Relaxed point defects in CaPd4Al (P6/mmm)

Each is one defect in a periodic cell, named by the atoms that it adds and removes. Nearby atoms may have rearranged, and its site needn't be the most stable one. Unless it was free, the lattice is the bulk crystal's, which may come from another functional.

One interstitial B atom (Al9BCa9Pd36), relaxed in r2SCAN with the lattice free:
55
Lattice="4.6184 7.8611 0 4.6185 -7.861 0 0 0 -13.2629" pbc="T T T"
Pd 4.62 5.092 -11.193
Pd 4.62 -5.042 -11.066
Al 2.338 -3.934 -10.984
Al 6.903 -3.934 -10.984
Pd 2.554 -1.405 -11.012
Pd 6.687 -1.405 -11.012
Al 4.62 0.025 -11.04
Pd 2.501 1.419 -11.05
Pd 6.74 1.419 -11.05
Pd 3.105 5.192 -8.872
Pd 6.136 5.192 -8.872
Ca 4.62 -7.837 -8.848
Pd 3.061 -5.176 -8.841
Pd 6.18 -5.176 -8.841
Ca 4.62 -2.605 -8.82
Pd 3.155 0.019 -8.826
Pd 6.086 0.019 -8.826
Ca 4.62 2.617 -8.807
Pd 4.62 -4.998 -6.637
Al 2.308 -3.916 -6.637
Al 6.933 -3.916 -6.637
Pd 2.468 -1.411 -6.637
Pd 6.772 -1.411 -6.637
Al 4.62 -0.005 -6.637
Pd 2.496 1.434 -6.637
Pd 6.745 1.434 -6.637
Pd 4.62 5.031 -6.637
Ca 4.62 -2.605 -4.454
Ca 4.62 2.617 -4.466
Ca 4.62 -7.837 -4.425
Pd 3.061 -5.176 -4.432
Pd 6.18 -5.176 -4.432
Pd 3.155 0.019 -4.447
Pd 6.086 0.019 -4.447
Pd 3.105 5.192 -4.401
Pd 6.136 5.192 -4.401
Al 2.338 -3.934 -2.289
Al 6.903 -3.934 -2.289
Pd 2.554 -1.405 -2.261
Pd 6.687 -1.405 -2.261
Pd 4.62 -5.042 -2.207
Al 4.62 0.025 -2.233
Pd 2.501 1.419 -2.223
Pd 6.74 1.419 -2.223
Pd 4.62 5.092 -2.08
Ca 4.62 -7.689 -0.005
Pd 1.895 -2.698 -0.005
Pd 7.346 -2.698 -0.005
Ca 4.62 -2.604 -0.005
Pd 3.139 0.002 -0.005
Pd 6.102 0.002 -0.005
Ca 4.62 2.551 -0.005
Pd 1.58 2.658 -0.005
Pd 7.661 2.658 -0.005
B 4.62 5.34 -0.005
